Relaxed surfaces of PBa2Br2Rb (P63/mmc)

Miller indices refer to the conventional cell with roughly a = 4.7 Å, c = 24.3 Å. A slab's termination, or an adsorbate's site, needn't be the most stable one. Unless it was free, the lattice is the bulk crystal's, which may come from another functional.

A (0001) slab (8 Ba, 8 Br, 4 P and 4 Rb atoms), relaxed in r2SCAN:
24
Lattice="4.7083 0 0 0 8.1549 0 0 0 40.166" pbc="T T F"
Rb 0 8.113 8.468
Br 2.354 1.405 10.06
Br 0 5.408 10.101
Ba 0 2.764 12.347
Ba 2.354 6.755 12.335
P 0 0.005 13.986
P 2.354 4.079 14.044
Ba 2.354 1.35 15.676
Ba 0 5.451 15.703
Br 0 2.714 17.952
Br 2.354 6.806 17.959
Rb 0 0.001 20.094
Rb 2.354 4.079 20.072
Br 0 2.728 22.207
Br 2.354 6.792 22.214
Ba 2.354 1.374 24.463
Ba 0 5.427 24.49
P 0 0.002 26.122
P 2.354 4.083 26.18
Ba 0 2.678 27.831
Ba 2.354 6.842 27.819
Br 2.354 1.331 30.065
Br 0 5.483 30.106
Rb 2.354 4.035 31.698

A (10-10) slab (12 Ba, 12 Br, 6 P and 6 Rb atoms), relaxed in r2SCAN with the first 20 atoms held:
36
Lattice="4.7083 0 0 0 24.266 0 0 0 32.2099" pbc="T T F"
Ba 0 1.675 13.387
Ba 0 10.458 13.387
Br 0 16.072 13.387
Br 0 20.327 13.387
Br 2.354 3.939 14.746
Br 2.354 8.194 14.746
Ba 2.354 13.808 14.746
Ba 2.354 22.591 14.746
P 0 0 16.105
Rb 0 6.066 16.105
P 0 12.133 16.105
Rb 0 18.199 16.105
Ba 2.354 1.675 17.464
Ba 2.354 10.458 17.464
Br 2.354 16.072 17.464
Br 2.354 20.327 17.464
Br 0 3.939 18.823
Br 0 8.194 18.823
Ba 0 13.808 18.823
Ba 0 22.591 18.823
Rb 0 18.199 8.287
Br 2.354 16.039 9.331
Br 2.354 20.36 9.331
Ba 0 13.771 10.836
Ba 0 22.628 10.836
P 2.354 12.224 12.043
P 2.354 24.175 12.043
Rb 2.354 18.199 12.109
Rb 2.354 6.066 20.101
P 2.354 0.091 20.167
P 2.354 12.042 20.167
Ba 0 1.638 21.374
Ba 0 10.495 21.374
Br 2.354 3.906 22.879
Br 2.354 8.227 22.879
Rb 0 6.066 23.923

A (10-14) slab (16 Ba, 16 Br, 8 P and 8 Rb atoms), relaxed in r2SCAN:
48
Lattice="4.7083 0 0 0 29.2378 0 0 0 30.1772" pbc="T T F"
Ba 0 16.834 8.175
Br 0 13.714 8.998
P 2.354 17.583 9.858
Ba 0 5.29 9.965
Br 2.354 7.928 9.966
Rb 0 10.501 10.016
P 2.354 3.279 10.122
Br 2.354 27.6 10.07
Ba 0 1.113 10.234
Rb 0 25.166 10.157
Br 0 21.965 11.197
Ba 2.354 14.8 11.383
Ba 0 18.552 11.906
Br 2.354 11.473 12.352
Ba 2.354 3.102 13.255
Br 0 5.752 13.312
P 0 0.951 13.384
P 0 15.614 13.375
Rb 2.354 22.858 13.379
Rb 2.354 8.266 13.465
Br 0 25.459 13.488
Ba 2.354 28.054 13.587
Br 2.354 19.571 14.383
Ba 0 12.67 14.765
Ba 2.354 16.237 15.412
Br 0 9.336 15.795
Ba 0 0.852 16.59
Br 2.354 3.447 16.689
Rb 0 20.64 16.712
Rb 0 6.048 16.798
P 2.354 13.292 16.802
P 2.354 27.956 16.793
Br 2.354 23.155 16.865
Ba 0 25.804 16.922
Br 0 17.434 17.825
Ba 2.354 10.355 18.272
Ba 0 14.107 18.794
Br 2.354 6.942 18.98
Ba 2.354 27.793 19.943
Rb 2.354 3.741 20.02
Br 0 1.306 20.107
P 0 25.627 20.055
Rb 2.354 18.406 20.161
Br 0 20.979 20.211
Ba 2.354 23.617 20.213
P 0 11.323 20.319
Br 2.354 15.192 21.179
Ba 2.354 12.073 22.002

A (21-30) slab (28 Ba, 28 Br, 14 P and 14 Rb atoms), relaxed in r2SCAN:
84
Lattice="12.4569 0 0 0 24.266 0 0 0 28.2291" pbc="T T F"
Rb 0.372 18.199 8.119
Br 2.793 15.937 8.589
Br 2.793 20.462 8.589
Ba 5.376 13.702 9.175
Ba 5.376 22.697 9.175
P 7.943 12.155 9.699
Rb 8.272 18.199 9.656
P 7.943 24.244 9.699
Ba 10.425 1.653 10.143
Ba 10.425 10.48 10.143
Br 10.91 16.177 10.135
Br 10.91 20.222 10.135
Br 0.616 3.797 10.592
Br 0.616 8.336 10.592
Rb 3.056 6.066 10.821
Ba 1.039 14.013 10.757
Ba 1.039 22.386 10.757
Rb 3.637 18.199 11.02
P 3.566 12.319 11.144
P 3.566 24.08 11.144
Br 6.31 16.099 11.488
Br 6.31 20.3 11.488
Ba 6.181 1.627 11.602
Ba 6.181 10.506 11.602
Br 8.777 3.856 12.023
Br 8.777 8.277 12.023
Ba 8.911 13.887 12.03
Ba 8.911 22.512 12.03
Rb 11.347 6.066 12.348
P 11.599 12.194 12.471
P 11.599 24.205 12.471
Rb 11.675 18.199 12.78
Ba 1.775 1.666 12.955
Ba 1.775 10.467 12.955
Br 1.877 16.094 13.203
Br 1.877 20.305 13.203
Br 4.346 3.997 13.374
Br 4.346 8.136 13.374
Ba 4.49 13.82 13.713
Ba 4.49 22.579 13.713
Rb 7.044 6.066 13.964
P 7.118 0 14.115
P 7.118 12.133 14.115
Rb 7.193 18.199 14.265
Ba 9.747 1.687 14.516
Ba 9.747 10.446 14.516
Br 9.89 16.13 14.855
Br 9.89 20.269 14.855
Br 12.36 3.961 15.026
Br 12.36 8.172 15.026
Ba 0.005 13.799 15.274
Ba 0.005 22.6 15.274
Rb 2.562 6.066 15.449
P 2.637 0.061 15.758
P 2.637 12.072 15.758
Rb 2.889 18.199 15.881
Ba 5.325 1.754 16.199
Ba 5.325 10.379 16.199
Br 5.46 15.989 16.206
Br 5.46 20.41 16.206
Ba 8.056 13.76 16.627
Ba 8.056 22.639 16.627
Br 7.926 3.966 16.741
Br 7.926 8.167 16.741
P 10.671 0.186 17.085
P 10.671 11.947 17.085
Rb 10.6 6.066 17.209
Rb 11.181 18.199 17.408
Ba 0.74 1.88 17.473
Ba 0.74 10.253 17.473
Br 1.163 15.93 17.637
Br 1.163 20.469 17.637
Br 3.327 4.044 18.094
Br 3.327 8.089 18.094
Ba 3.811 13.786 18.086
Ba 3.811 22.613 18.086
P 6.294 0.022 18.531
P 6.294 12.111 18.531
Rb 5.964 6.066 18.573
Ba 8.861 1.569 19.054
Ba 8.861 10.564 19.054
Br 11.444 3.804 19.64
Br 11.444 8.329 19.64
Rb 1.407 6.066 20.11

A (10-10) slab (20 Ba, 20 Br, 10 P and 10 Rb atoms), relaxed in r2SCAN with the first 20 atoms held:
60
Lattice="4.7083 0 0 0 24.266 0 0 0 40.3648" pbc="T T F"
Ba 2.354 1.675 17.464
Ba 2.354 10.458 17.464
Br 2.354 16.072 17.464
Br 2.354 20.327 17.464
Br 0 3.939 18.823
Br 0 8.194 18.823
Ba 0 13.808 18.823
Ba 0 22.591 18.823
P 2.354 0 20.182
Rb 2.354 6.066 20.182
P 2.354 12.133 20.182
Rb 2.354 18.199 20.182
Ba 0 1.675 21.542
Ba 0 10.458 21.542
Br 0 16.072 21.542
Br 0 20.327 21.542
Br 2.354 3.939 22.901
Br 2.354 8.194 22.901
Ba 2.354 13.808 22.901
Ba 2.354 22.591 22.901
Rb 0 18.199 8.221
Br 2.354 16.038 9.282
Br 2.354 20.361 9.282
Ba 0 13.795 10.84
Ba 0 22.604 10.84
Rb 2.354 18.199 12.035
P 2.354 12.283 12.08
P 2.354 24.116 12.08
Br 0 16.092 13.338
Br 0 20.307 13.338
Ba 0 1.624 13.412
Ba 0 10.509 13.412
Br 2.354 3.796 14.737
Br 2.354 8.337 14.737
Ba 2.354 13.842 14.804
Ba 2.354 22.557 14.804
Rb 0 6.066 15.873
P 0 12.157 16.103
Rb 0 18.199 16.116
P 0 24.242 16.103
Rb 0 6.066 24.249
P 0 0.024 24.262
P 0 12.109 24.262
Rb 0 18.199 24.492
Ba 2.354 1.709 25.561
Ba 2.354 10.424 25.561
Br 2.354 15.929 25.627
Br 2.354 20.47 25.627
Br 0 3.959 27.026
Br 0 8.174 27.026
Ba 0 13.757 26.953
Ba 0 22.642 26.953
P 2.354 0.15 28.285
Rb 2.354 6.066 28.33
P 2.354 11.983 28.285
Ba 0 1.662 29.525
Ba 0 10.471 29.525
Br 2.354 3.905 31.082
Br 2.354 8.228 31.082
Rb 0 6.066 32.144

A (10-14) slab (24 Ba, 24 Br, 12 P and 12 Rb atoms), relaxed in r2SCAN with the first 24 atoms held:
72
Lattice="4.7083 0 0 0 29.2378 0 0 0 36.9454" pbc="T T F"
Ba 2.354 16.223 15.459
Br 0 9.288 15.711
Ba 0 0.845 16.587
Br 2.354 3.483 16.722
Rb 0 6.007 16.781
P 2.354 13.316 16.781
Rb 0 20.625 16.781
Br 2.354 23.149 16.839
P 2.354 27.935 16.781
Ba 0 25.786 16.974
Br 0 17.344 17.85
Ba 2.354 10.409 18.102
Ba 0 13.948 18.843
Br 2.354 7.014 19.095
Ba 2.354 27.809 19.971
Br 0 1.208 20.106
Rb 2.354 3.732 20.165
P 0 11.041 20.165
Rb 2.354 18.351 20.165
Br 0 20.874 20.223
P 0 25.66 20.165
Ba 2.354 23.512 20.358
Br 2.354 15.069 21.234
Ba 0 8.135 21.486
Ba 0 16.881 8.204
Br 0 13.75 9.005
Br 2.354 7.934 9.924
P 2.354 17.617 9.893
Ba 0 5.276 9.955
Rb 0 10.521 9.982
P 2.354 3.272 10.122
Br 2.354 27.595 10.07
Ba 0 1.099 10.239
Rb 0 25.158 10.184
Br 0 21.962 11.22
Ba 2.354 14.83 11.393
Ba 0 18.569 11.951
Br 2.354 11.483 12.334
Ba 2.354 3.087 13.257
Br 0 5.736 13.313
P 0 0.948 13.387
Rb 2.354 8.253 13.387
P 0 15.615 13.394
Rb 2.354 22.852 13.403
Br 0 25.458 13.515
Ba 2.354 28.033 13.596
Br 2.354 19.561 14.432
Ba 0 12.695 14.726
Ba 2.354 11.663 22.219
Br 0 4.796 22.513
Ba 0 25.562 23.349
Br 2.354 28.138 23.43
Rb 0 1.505 23.542
P 2.354 8.742 23.551
Rb 0 16.104 23.558
Br 2.354 18.621 23.632
P 2.354 23.41 23.559
Ba 0 21.271 23.688
Br 0 12.875 24.611
Ba 2.354 5.788 24.995
Ba 0 9.527 25.552
Br 2.354 2.395 25.725
Ba 2.354 23.259 26.706
P 0 21.086 26.823
Rb 2.354 28.437 26.761
Br 0 26.001 26.875
Rb 2.354 13.836 26.964
Br 0 16.423 27.021
Ba 2.354 19.081 26.991
P 0 6.74 27.052
Br 2.354 10.608 27.941
Ba 2.354 7.476 28.742
